Relaxed structures: Sc3Ca on amorphous HfO2

The learned potential PET-MAD made the oxide and the electrode by melting and quenching. DFT then relaxed the atoms toward forces of 0.1 eV/Å.

A periodic stack of oxide and electrode (Ca10Hf42O84Sc31), relaxed in r2SCAN:
167
Lattice="10.5 0 0 0 10.5 0 0 0 25.2359" pbc="T T T"
Hf 8.556 1.02 0.042
Hf 3.82 5.792 0.054
O 10.348 0.062 0.207
Hf 5.278 0.502 0.158
O 7.188 10.01 0.576
Hf 6.822 7.007 0.688
O 0.099 8.106 0.935
O 1.27 2.421 1.004
O 2.823 7.18 1.24
O 0.618 4.867 1.491
O 5.477 5.879 1.491
O 4.649 9.684 1.526
O 1.951 10.202 1.616
O 3.425 4.5 1.683
O 8.546 6.546 1.924
O 5.942 1.442 1.977
Hf 10.493 9.854 2.141
O 8.765 0.951 2.227
Hf 0.013 6.595 2.204
O 6.63 8.105 2.457
Hf 3.181 8.767 2.484
Hf 1.883 3.54 2.582
Hf 7.041 10.075 2.591
O 8.849 9.074 3.168
Hf 4.475 5.482 3.293
O 1.038 8.142 3.28
O 3.003 2 3.508
O 0.436 0.573 3.719
Hf 5.001 1.856 3.696
O 0.211 3.388 3.849
O 5.448 3.776 3.837
Hf 7.948 7.338 3.845
O 4.15 7.465 3.801
O 2.556 4.886 4.043
Hf 9.309 1.835 4.077
O 5.763 10.487 4.119
O 9.764 6.273 4.166
O 6.486 6.049 4.305
O 2.736 9.773 4.393
O 8.181 3.396 4.746
Hf 1.882 1.049 5.084
O 8.28 0.531 5.198
Hf 9.745 4.643 5.298
Hf 1.351 8.441 5.298
O 7.011 8.381 5.412
O 4.529 5.514 5.566
O 5.602 1.972 5.728
Hf 6.421 4.383 5.7
Hf 5.179 7.531 5.676
O 10.473 1.759 5.932
Hf 6.428 0.03 6.145
Hf 2.749 4.72 6.097
O 2.724 2.62 6.238
O 2.239 6.956 6.181
O 9.981 8.419 6.153
O 1.303 10.156 6.478
O 0.714 4.67 6.643
O 8.284 5.242 6.55
O 4.856 9.247 6.692
Hf 9.698 10.422 6.677
Sc 4.56 2.3 7.515
Ca 8.059 7.636 7.53
O 7.868 9.967 7.548
Ca 1.007 2.604 7.927
Ca 1.069 6.627 8.119
Ca 8.282 4.356 8.705
Sc 4.554 9.709 8.69
Ca 4.881 5.774 8.819
Sc 7.472 0.458 9.341
Ca 0.706 10.086 9.888
Sc 5.77 3.033 10.472
Sc 3.252 1.431 10.676
Ca 2.165 4.513 10.807
Sc 10.05 7.224 11.129
Sc 9.945 2.465 11.327
Sc 6.923 7.85 11.28
Ca 3.059 8.074 11.815
Sc 8.277 5.029 12.036
Sc 5.436 10.495 12.24
Sc 8.873 10.351 12.576
Sc 5.262 5.345 12.741
Sc 6.871 2.502 13.018
Sc 1.334 0.876 13.405
Sc 3.744 2.823 13.469
Sc 0.595 5.005 13.642
Sc 8.882 7.695 13.832
Sc 9.218 2.789 14.548
Sc 5.66 7.994 14.506
Sc 7.043 0.061 15.017
Sc 7.575 5.41 15.137
Ca 1.516 8.283 15.288
Sc 4.239 0.484 15.528
Sc 1.341 2.681 15.969
Ca 3.686 5.367 16.023
Sc 6.078 3.001 16.071
Sc 9.77 0.292 16.162
Sc 10.355 5.394 16.719
Sc 8.193 7.952 16.881
Sc 2.097 0.146 17.689
Sc 8.876 2.795 17.837
Sc 4.711 8.515 17.768
O 8.508 0.492 18.007
O 6.728 2.921 18.2
Sc 6.695 5.367 18.212
Hf 6.459 0.771 18.413
Hf 4.364 3.111 18.555
O 0.307 5.423 18.748
O 7.74 7.417 18.824
O 2.577 2.043 18.879
O 3.047 4.657 19.006
O 5.229 6.874 18.994
Hf 1.214 3.634 19.091
O 5.852 9.475 19.154
Hf 9.977 0.265 19.372
O 8.237 4.757 19.642
O 4.952 1.507 19.735
O 10.025 2.378 19.723
Hf 9.381 6.49 19.692
O 1.514 10.431 19.734
O 5.475 4.379 19.916
O 10.012 8.665 20.12
Hf 4.046 5.878 20.339
O 7.356 1.46 20.397
Hf 6.512 8.023 20.385
Hf 3.303 0.694 20.467
Hf 1.592 8.524 20.58
Hf 7.082 3.462 20.737
O 2.292 6.684 20.933
O 1.19 3.706 21.178
O 8.17 7.26 21.447
O 7.252 9.585 21.446
O 10.033 0.43 21.473
O 10.392 6.166 21.479
O 3.263 9.39 21.46
O 5.035 7.353 21.643
Hf 10.269 2.393 21.946
O 3.567 4.688 21.963
O 3.035 1.731 22.05
Hf 9.187 9.131 22.158
O 7.405 4.841 22.292
Hf 6.907 0.852 22.385
O 8.269 2.514 22.436
O 5.752 2.715 22.352
Hf 1.578 5.342 22.407
O 0.76 8.682 22.443
O 10.079 4.197 23.049
Hf 8.972 6.065 22.993
Hf 3.9 3.128 23.203
Hf 4.141 8.481 23.171
O 8.456 0.091 23.471
O 5.339 10.148 23.474
O 0.713 1.982 23.742
O 2.756 6.913 23.674
O 9.263 7.941 23.792
Hf 7.088 3.77 23.98
O 2.362 4.274 24.203
O 0.405 6.024 24.214
Hf 0.981 7.984 24.338
O 2.535 9.471 24.291
O 5.157 4.314 24.436
O 6.705 1.751 24.512
O 5.224 7.383 24.629
O 7.746 5.625 24.707
O 3.689 1.646 24.836
Hf 0.341 3.804 24.925
Hf 1.819 0.779 25.047
O 8.891 3.04 25.193

A periodic stack of oxide and electrode (Ca10Hf42O84Sc31), relaxed in r2SCAN:
167
Lattice="10.5 0 0 0 10.5 0 0 0 25.0765" pbc="T T T"
O 6.708 8.614 0.044
O 4.561 1.014 0.12
Hf 7.446 0.048 0.258
O 9.324 7.639 0.27
O 7.108 2.02 0.643
Hf 2.613 7.238 0.737
O 1.009 5.647 0.787
O 3.731 9.09 1.02
O 9.266 9.982 1.078
O 4.474 3.191 1.399
O 2.307 1.183 1.499
O 9.671 3.058 1.523
Hf 0.23 1.175 1.768
O 6.91 6.833 1.849
Hf 5.397 8.244 1.754
O 4.07 6.488 1.999
O 6.22 10.176 1.96
Hf 4.32 1.24 2.232
O 1.462 8.089 2.166
O 6.524 4.379 2.304
Hf 9.927 8.156 2.329
Hf 0.215 4.59 2.458
O 9.351 6.118 2.533
Hf 7.681 2.737 2.577
Hf 4.398 4.646 2.796
O 2.295 4.544 2.906
O 0.459 10.268 3.175
O 8.742 1.126 3.321
O 6.155 1.655 3.402
O 0.564 2.481 3.473
O 3.537 0.017 3.64
Hf 7.452 5.786 3.563
O 8.488 8.732 3.613
O 5.647 8.445 3.787
O 3.827 2.733 3.955
Hf 7.064 10.212 4.004
O 8.386 4.037 4.056
Hf 1.944 9.234 4.224
O 0.311 7.681 4.332
O 5.482 5.315 4.408
Hf 1.996 3.405 4.648
O 0.388 4.864 4.591
O 2.923 7.521 4.846
Hf 10.172 1.084 4.924
O 8.345 6.493 5.318
Hf 3.954 1.107 5.519
O 1.919 1.61 5.527
O 8.459 0.024 5.624
Hf 1.36 6.423 5.616
Hf 4.763 8.457 5.633
Hf 9.335 8.493 5.645
O 5.702 10.46 5.566
O 0.504 9.864 5.669
O 3.155 9.738 5.98
Hf 9.1 4.549 6.138
O 2.783 4.706 6.082
O 9.768 2.567 6.25
Hf 4.991 4.629 6.37
O 4.694 2.625 6.65
O 7.026 4.601 6.655
O 4.938 6.702 6.694
Sc 7.086 6.927 6.966
O 0.334 5.266 7.089
Sc 7.113 10.116 7.259
Ca 1.736 9.666 7.754
Sc 1.95 4.479 8.19
Sc 9.743 2.161 8.307
Sc 10.126 6.689 8.435
Sc 4.688 2.151 8.645
Sc 7.231 4.565 8.788
Sc 4.517 6.833 8.782
Sc 5.256 9.848 9.89
Sc 7.353 7.517 10.016
Sc 9.366 9.934 9.993
Sc 1.831 2.14 10.261
Sc 7.356 1.865 10.606
Sc 4.358 4.35 10.648
Sc 9.974 4.212 10.701
Sc 1.948 6.298 10.78
Ca 2.091 9.66 11.686
Sc 7.16 4.854 12.01
Sc 4.891 7.225 12.05
Sc 9.655 7.171 12.027
Sc 4.583 1.637 12.156
Sc 9.989 1.53 12.416
Sc 7.255 9.678 12.378
Sc 1.962 3.726 12.827
Sc 7.204 2.102 13.862
Sc 9.62 4.435 13.852
Sc 4.835 4.521 14.014
Sc 7.264 6.935 14.332
Ca 2.227 6.9 14.386
Ca 9.816 9.46 14.759
Ca 2.965 1.736 15.461
Ca 5.805 9.941 15.758
Sc 7.191 4.439 16.056
Ca 9.918 2.28 16.56
Ca 10.105 6.194 16.707
Sc 4.766 6.412 16.866
O 3.091 2.449 17.702
Sc 4.912 3.53 17.744
Sc 1.983 4.367 17.76
Ca 7.724 8.015 17.963
O 6.452 9.979 18.165
O 8.955 1.578 18.416
O 3.704 5.185 18.415
Ca 2.217 8.454 18.507
Hf 6.992 1.541 18.576
O 0.806 2.826 18.644
O 0.982 6.018 18.589
O 4.538 7.767 18.853
Hf 7.409 4.728 19.022
Hf 2.291 1.457 19.333
O 3.513 10.312 19.269
O 0.915 10.39 19.343
O 9.48 4.54 19.598
O 6.87 6.629 19.72
Hf 5.236 9.542 19.668
O 9.328 7.829 19.936
Hf 9.742 2.568 19.979
Hf 4.787 5.968 19.962
O 7.569 2.942 20.264
Hf 0.118 6.072 20.382
O 6.174 0.85 20.492
O 3.509 2.261 20.743
O 1.433 7.902 20.708
Hf 10.361 9.469 20.728
Hf 5.406 3.046 20.776
O 9.191 0.636 20.918
O 0.954 2.16 21.16
O 3.807 4.685 21.309
O 6.204 8.804 21.335
Hf 7.805 7.43 21.398
O 1.158 5.041 21.742
O 6.157 4.969 21.731
O 8.852 5.736 21.723
O 4.202 7.22 21.936
Hf 7.574 1.005 22.12
Hf 2.456 3.379 22.195
O 9.026 2.724 22.39
O 8.863 8.867 22.357
O 0.79 9.953 22.46
Hf 2.264 7.957 22.593
O 6.425 2.59 22.793
Hf 7.807 4.319 22.785
O 0.291 7.296 23.041
Hf 0.218 1.577 23.078
Hf 4.704 5.62 23.19
O 6.858 6.987 23.178
O 3.629 9.459 23.154
O 2.388 1.535 23.279
Hf 5.47 8.673 23.305
O 6.438 10.487 23.486
O 0.823 3.451 23.675
O 3.928 3.777 23.685
O 8.905 0.504 23.755
O 2.53 6.249 23.821
Hf 0.47 5.437 23.894
Hf 10.103 9.115 24.059
O 8.935 5.167 24.304
O 6.36 4.743 24.41
O 4.729 7.138 24.639
O 1.654 8.709 24.577
Hf 2.706 0.152 24.707
Hf 5.4 2.82 24.712
O 0.616 0.547 24.861
Hf 7.599 6.582 25.063

A periodic stack of oxide and electrode (Ca10Hf42O84Sc31), relaxed in r2SCAN:
167
Lattice="10.5 0 0 0 10.5 0 0 0 24.5032" pbc="T T T"
O 6.158 0.949 0.116
O 0.953 0.531 0.251
Hf 0.733 4.276 0.46
O 7.464 3.029 0.845
Hf 5.832 9.593 0.843
O 1.757 6.059 0.981
O 9.686 5.779 1.114
O 6.998 5.578 1.233
O 4.472 2.742 1.276
O 9.957 2.932 1.411
O 3.873 0.025 1.529
O 4.265 6.345 1.501
O 7.279 8.03 1.548
O 1.974 8.8 1.496
Hf 10.059 0.793 1.645
O 9.74 9.237 1.692
Hf 0.333 7.504 1.758
O 2.074 3.723 1.93
Hf 6.246 1.894 2.031
O 7.268 0.106 2.17
Hf 8.398 4.287 2.167
O 1.282 0.981 2.632
Hf 3.133 2.04 2.741
Hf 5.987 6.721 2.694
O 5.235 8.715 2.666
Hf 2.869 5.403 2.859
Hf 3.288 8.765 3.051
O 1.737 7.212 3.239
Hf 8.219 9.169 3.249
O 7.498 2.768 3.371
O 4.986 1.509 3.6
O 9.745 7.476 3.554
O 4.035 3.937 3.691
O 7.02 5.203 3.728
O 9.56 0.258 3.848
O 9.647 4.545 3.835
O 4.268 6.775 4.034
O 7.188 7.654 4.268
O 3.102 10.383 4.257
O 2.021 2.449 4.528
Hf 1.054 0.474 4.612
O 1.871 5.155 4.693
Hf 8.616 6.222 4.77
O 7.165 10.114 4.881
Hf 6.926 3.707 5.207
Hf 0.978 7.227 5.181
Hf 5.086 0.386 5.318
Hf 0.307 3.731 5.403
O 0.86 9.214 5.513
Hf 3.507 3.662 5.644
Hf 8.487 0.974 5.83
O 6.56 1.813 5.881
O 8.784 3.085 6.001
Hf 3.807 7.266 6.005
O 0.151 1.503 6.057
O 4.795 9.024 6.146
O 10.211 5.643 6.178
Sc 7.037 8.564 6.334
O 3.94 1.728 6.415
O 7.475 5.335 6.434
O 3.925 5.363 6.674
O 1.754 3.655 6.876
O 1.978 7.271 6.982
Sc 5.756 5.365 7.64
Sc 8.883 6.452 7.675
Sc 5.602 1.94 7.798
Ca 2.049 1.742 7.919
Ca 0.697 9.006 7.898
Ca 2.103 5.377 8.242
Ca 8.488 3.347 8.324
Sc 4.853 9.226 8.505
Sc 7.835 10.265 8.858
Sc 6.88 7.279 9.916
Sc 5.191 3.893 10.415
Sc 3.813 7.009 10.698
Sc 3.838 0.977 10.791
Ca 10.423 1.927 10.954
Ca 0.019 6.544 10.964
Sc 7.965 4.734 11.242
Sc 7.021 1.614 11.537
Sc 1.816 9.38 11.51
Sc 5.735 9.14 11.666
Sc 8.964 9.494 11.663
Sc 2.458 3.936 11.754
Sc 5.182 5.793 13.092
Sc 4.678 2.304 13.319
Sc 8.051 7.099 13.297
Sc 2.172 6.537 13.429
Sc 1.721 1.285 13.697
Sc 0.027 4.3 13.85
Sc 9.178 1.397 14.003
Sc 3.772 9.049 14.04
Sc 7.429 3.99 14.079
Sc 6.996 10.015 14.087
Sc 0.148 8.861 14.251
Sc 2.764 3.748 15.668
Ca 5.813 6.938 16.229
Ca 6.209 2.014 16.252
Sc 2.421 7.015 16.563
Sc 1.961 10.19 16.563
Sc 9.921 2.801 16.675
Ca 9.439 6.282 16.743
Ca 8.706 9.936 17.219
O 2.84 3.628 17.732
O 3.575 0.265 17.829
O 7.119 6.173 17.935
O 4.092 6.754 17.862
O 1.023 6.316 18.036
O 6.318 8.92 17.98
O 9.312 4.349 18.087
O 0.426 10.181 18.059
Hf 4.228 8.899 18.334
O 0.452 2.415 18.418
O 6.287 2.747 18.423
Hf 3.964 2.09 18.466
O 9.184 8.081 18.543
Hf 1.028 4.391 18.712
Hf 7.461 4.431 18.847
Hf 0.768 8.3 18.776
O 8.572 0.786 19.176
Hf 7.345 7.726 19.272
O 2.744 7.991 19.63
Hf 0.144 0.891 19.689
Hf 3.965 6.202 19.831
O 4.978 1.13 20.082
Hf 6.974 1.516 20.114
O 2.547 4.843 20.128
O 5.56 5.004 20.141
O 5.351 7.716 20.075
O 8.048 5.96 20.454
O 0.141 4.593 20.614
O 7.584 3.33 20.671
O 0.415 7.532 20.873
O 7.333 8.732 21.103
O 1.18 2.05 21.188
Hf 3.22 1.01 21.295
O 9.874 0.092 21.51
Hf 2.082 8.528 21.543
O 3.997 9.59 21.512
O 3.578 2.962 21.764
Hf 6.696 4.878 21.828
Hf 9.811 6.062 21.763
Hf 1.781 3.982 21.865
O 3.644 6.995 21.929
O 7.232 0.8 21.993
Hf 5.404 8.313 22.075
Hf 8.476 9.58 22.53
O 1.782 10.344 22.48
Hf 0.252 1.313 22.993
O 9.398 2.774 22.957
O 6.051 3.356 23.001
O 8.306 5.3 23.02
O 6.032 6.48 22.989
O 0.684 5.302 23.061
O 9.201 7.748 23.15
O 3.71 1.022 23.439
Hf 7.653 2.086 23.564
O 3.314 4.755 23.563
O 1.913 8.058 23.567
O 1.537 2.88 23.687
O 6.845 8.854 23.66
Hf 4.216 2.909 23.755
O 8.993 0.482 24.095
Hf 3.295 6.66 24.142
O 4.396 8.555 24.159
Hf 7.672 6.831 24.264
Hf 2.652 9.936 24.385

A periodic stack of oxide and electrode (Ca10Hf42O84Sc31), relaxed in r2SCAN:
167
Lattice="10.5 0 0 0 10.5 0 0 0 24.9268" pbc="T T T"
Hf 5.498 4.126 0.126
O 4.764 0.059 0.174
Hf 3.468 6.791 0.391
Hf 3.285 1.54 0.507
Hf 7.325 6.792 0.502
O 9.249 5.758 0.919
O 1.492 0.559 1.027
O 9.092 2.746 0.982
O 7.219 10.005 0.985
O 0.595 8.714 1.06
O 5.513 7.509 1.16
O 1.751 6.061 1.264
Hf 7.296 1.596 1.547
O 3.226 8.537 1.505
O 5.392 2.545 1.626
O 6.808 5.051 1.592
O 4.234 5.215 1.631
Hf 9.201 9.195 1.742
Hf 5.182 9.456 1.876
O 2.916 2.911 2.033
Hf 9.03 4.326 2.343
O 3.584 0.386 2.455
O 7.991 7.744 2.5
Hf 1.845 9.646 2.546
O 8.922 0.396 2.748
O 0.453 3.777 2.736
Hf 2.326 4.8 2.71
O 7.773 2.843 3.029
O 6.086 0.679 3.111
Hf 4.266 2.126 3.372
Hf 5.687 5.298 3.365
O 10.453 8.843 3.477
O 5.264 8.836 3.806
O 7.83 5.301 3.866
O 3.763 5.852 4.064
O 1.038 0.845 4.153
O 1.173 5.74 4.294
O 2.512 8.755 4.315
O 5.564 3.59 4.385
O 2.702 3.41 4.501
Hf 7.834 7.361 4.469
Hf 0.545 2.872 4.584
Hf 9.691 10.472 4.647
Hf 7.771 3.194 4.997
O 6.057 6.634 5.006
O 4.233 0.989 5.082
O 7.896 9.377 5.051
Hf 6.023 10.405 5.065
Hf 0.961 7.614 5.199
Hf 4.113 7.696 5.234
O 9.359 1.84 5.351
O 9.321 6.919 5.727
Hf 2.571 5.151 5.819
O 6.812 1.616 5.973
Ca 2.347 0.001 6.061
O 0.177 9.398 6.105
O 0.866 3.775 6.437
O 5.159 9.111 6.404
Ca 4.703 2.591 6.551
O 7.873 4.287 6.723
Hf 9.764 5.091 6.688
O 4.064 6.226 6.773
O 1.006 6.366 6.941
Ca 6.145 5.76 7.645
Ca 9.493 8.606 7.864
Sc 2.599 7.003 8.071
Ca 7.787 2.145 8.163
Sc 1.499 3.078 8.395
Sc 4.79 9.393 8.357
Sc 4.173 1.613 9.516
Sc 1.845 10.182 9.604
Sc 3.942 4.467 10.243
Ca 10.38 5.507 10.188
Sc 3.353 7.387 10.898
Ca 6.956 7.791 10.979
Sc 7.38 4.194 11.467
Ca 8.905 0.736 11.729
Sc 2.031 2.354 11.676
Sc 0.75 8.46 12.049
Sc 3.676 10.1 11.961
Sc 5.24 2.193 12.328
Sc 1.875 5.381 12.808
Sc 5.085 5.504 13.028
Sc 9.829 3.45 13.678
Sc 3.304 7.924 14.023
Sc 1.331 0.505 14.1
Sc 6.396 8.973 14.288
Sc 7.997 6.058 14.459
Sc 6.716 3.082 14.69
Sc 3.476 3.368 14.715
Sc 4.19 0.599 14.845
Ca 10.378 8.401 15.467
Sc 8.518 0.769 15.716
Sc 5.217 6.383 15.993
Sc 0.656 2.321 16.329
Ca 1.728 5.505 16.277
Sc 8.861 4.016 16.871
Sc 5.741 0.292 17.119
Sc 2.997 8.784 17.11
Sc 7.723 8.48 17.379
O 9.424 1.712 17.507
Sc 5.74 3.707 17.589
Sc 3.106 1.635 17.722
O 1.048 8.66 17.851
Hf 0.075 10.43 18.169
O 7.713 3.684 18.579
O 1.718 5.819 18.618
Hf 7.762 1.596 18.716
O 5.533 1.952 18.806
Hf 0.041 7.085 18.919
O 3.754 7.993 18.902
O 5.713 5.362 18.962
O 6.333 9.501 18.957
Hf 3.778 5.952 19.09
O 8.444 7.505 19.205
O 3.264 3.777 19.322
Hf 1.119 3.903 19.334
O 8.825 10.404 19.451
O 3.145 0.877 19.631
O 9.809 5.284 19.772
Hf 7.656 5.442 19.76
Hf 4.392 9.652 19.846
O 0.68 0.185 20.218
Hf 4.356 2.505 20.511
O 10.381 2.785 20.508
Hf 7.478 8.792 20.519
O 0.766 7.651 20.586
O 7.56 1.55 20.838
O 6.922 6.822 21.117
Hf 9.576 0.966 21.189
O 3.903 6.394 21.185
O 7.907 4.304 21.401
O 5.611 8.885 21.431
O 2.937 9.166 21.363
Hf 2.203 0.592 21.526
O 1.448 4.947 21.476
O 4.495 0.712 21.576
O 2.65 2.613 21.746
O 5.432 3.511 21.779
Hf 9.893 4.504 21.907
Hf 2.136 7.291 21.944
O 8.662 9.633 21.977
Hf 7.03 2.581 22.496
Hf 5.479 6.743 22.59
O 0.476 0.77 22.762
O 9.107 2.491 22.792
O 9.603 6.274 22.764
Hf 4.75 9.896 23.146
O 6.587 0.54 23.193
Hf 2.491 4.058 23.236
O 0.913 8.235 23.364
O 3.947 7.937 23.518
O 2.789 0.127 23.588
O 2.007 6.11 23.726
O 6.501 8.244 23.73
O 0.231 4.258 23.807
O 4.259 5.361 23.848
Hf 7.886 9.684 23.839
O 6.67 5.615 23.945
O 4.095 2.924 24.187
Hf 0.966 9.927 24.317
Hf 10.28 2.301 24.424
Hf 0.058 6.516 24.437
O 1.753 2.59 24.468
O 6.918 2.765 24.552
O 9.525 0.174 24.775
O 8.875 8.063 24.845

A periodic stack of oxide and electrode (Ca10Hf42O84Sc31), relaxed in r2SCAN:
167
Lattice="10.5 0 0 0 10.5 0 0 0 24.8013" pbc="T T T"
Hf 0.232 8.633 0.093
Hf 5.096 10.248 0.226
Hf 1.464 1.11 0.29
O 8.152 5.165 0.558
Hf 8.233 1.21 0.669
O 10.125 2.112 0.725
O 6.247 1.983 0.789
O 0.667 4.491 1.045
O 9.367 7.452 0.983
O 9.423 10.03 1.078
O 1.59 9.774 1.176
O 1.382 7.319 1.4
O 6.906 10.176 1.653
O 6.033 4.359 1.831
O 2.992 5.186 1.782
O 7.066 7.332 1.757
O 1.842 2.082 2.005
O 4.477 8.986 1.956
Hf 8.469 8.756 2.323
Hf 2.601 8.617 2.443
Hf 7.559 5.524 2.507
O 8.207 2.236 2.623
O 4.604 1.072 2.669
Hf 10.339 2.897 2.651
Hf 1.334 5.675 2.71
Hf 6.101 2.577 2.832
O 9.463 4.792 2.92
Hf 5.641 9.957 3.459
O 10.234 1.09 3.624
Hf 2.911 1.917 3.643
O 2.418 10.257 3.633
O 1.548 3.763 3.72
O 10.075 8.684 3.818
O 2.215 7.231 3.948
O 7.452 9.243 4.045
O 4.484 3.142 4.063
O 6.981 4.132 4.237
O 8.129 6.683 4.18
O 6.528 1.145 4.415
Hf 0.684 10.185 4.691
Hf 8.511 1.441 4.908
O 9.7 3.121 4.93
O 0.307 5.691 4.974
Hf 8.727 4.922 5.166
O 4.877 9.28 5.171
O 5.162 6.039 5.252
O 1.875 1.673 5.421
Hf 8.53 8.175 5.488
Hf 5.188 4.167 5.68
Hf 1.055 3.902 5.803
O 9.337 10.284 5.829
Hf 1.425 7.21 5.901
O 3.173 3.976 6.265
Hf 5.083 7.645 6.325
O 1.499 9.256 6.252
O 7.817 1.87 6.726
Ca 6.059 0.342 6.81
O 10.062 7.682 6.762
O 6.983 8.418 6.804
O 3.161 7.184 7.02
Sc 2.746 2.008 7.24
Sc 7.545 3.443 7.896
Sc 9.492 6.075 7.908
Ca 10.413 9.706 7.874
Sc 2.836 5.112 8.017
Sc 3.469 8.209 8.839
Sc 0.317 3.397 8.943
Sc 6.828 8.084 8.968
Sc 4.876 2.367 9.408
Sc 5.324 5.543 10.002
Sc 7.899 0.924 10.162
Sc 0.796 6.129 10.447
Ca 1.847 0.524 10.581
Sc 8.291 5.09 10.737
Sc 9.25 8.489 11.057
Sc 5.337 10.044 11.08
Sc 2.851 3.902 11.24
Ca 3.06 7.725 12.034
Sc 5.965 2.735 12.121
Ca 9.857 2.582 12.257
Sc 6.805 7.254 12.439
Sc 7.458 10.39 13.245
Sc 10.001 6.214 13.318
Sc 10.492 9.759 13.657
Ca 3.215 0.751 13.922
Sc 7.622 4.641 14.204
Ca 4.184 5.213 14.359
Sc 5.147 8.491 14.615
Sc 1.249 3.707 14.791
Sc 1.582 7.472 15.061
Sc 8.389 7.869 15.352
Sc 9.236 2.282 15.592
Sc 9.812 5.392 16.6
Ca 6.917 0.236 16.731
Ca 4.15 2.284 16.805
Sc 0.422 10.262 16.846
Sc 3.25 8.987 17.14
Ca 6.214 5.894 17.311
O 8.36 6.938 17.272
Sc 2.615 5.748 17.711
Sc 0.882 2.779 18.034
O 9.507 3.912 18.102
O 5.911 1.782 18.3
O 0.624 5.907 18.257
O 9.786 9.211 18.355
Hf 7.631 3.064 18.542
O 3.069 7.546 18.659
O 0.481 0.931 18.776
O 7.28 9.854 18.814
O 2.941 2.182 18.871
Hf 0.869 7.97 18.912
Hf 8.229 7.95 19.067
O 4.153 9.819 19.15
O 6.285 7.033 19.315
Hf 2.289 0.26 19.376
O 6.01 4.275 19.47
Hf 9.127 0.351 19.607
O 3.053 5.227 19.703
Hf 4.113 3.534 19.808
Hf 10.031 5.013 19.802
Hf 5.787 0.438 19.86
Hf 4.581 7.816 20.013
O 0.817 3.531 20.129
O 8.344 3.758 20.432
O 8.529 6.315 20.464
O 1.339 9.227 20.525
O 4.875 1.907 20.938
O 0.76 6.304 20.917
O 8.653 9.045 20.922
O 7.41 0.806 21.058
Hf 6.802 5.371 21.082
O 9.955 1.299 21.223
O 5.609 9.211 21.188
O 4.879 6.042 21.398
O 3.241 7.722 21.59
O 2.518 0.825 21.699
O 3.063 3.588 21.667
Hf 1.055 2.443 21.792
Hf 2.518 5.674 21.763
Hf 9.761 7.512 21.841
Hf 8.225 2.354 22.224
O 6.958 7.196 22.344
O 6.679 3.859 22.448
Hf 2.203 9.356 22.454
Hf 7.29 9.613 22.479
O 9.961 3.308 22.622
Hf 4.018 1.941 22.894
O 0.922 7.882 23.082
O 5.569 0.632 23.236
O 9.151 5.995 23.172
Hf 4.912 7.316 23.15
O 1.214 4.99 23.295
O 8.188 0.653 23.5
O 8.913 8.576 23.475
O 3.406 6.033 23.642
O 0.828 10.349 23.624
O 1.93 2.579 23.732
O 3.767 8.959 23.797
O 4.388 3.503 24.186
O 6.298 8.725 24.159
O 8.166 3.02 24.25
Hf 9.86 4.454 24.267
O 5.935 5.98 24.326
Hf 7.738 7.043 24.43
Hf 6.345 3.974 24.615
O 3.476 0.891 24.674
Hf 2.647 4.532 24.744
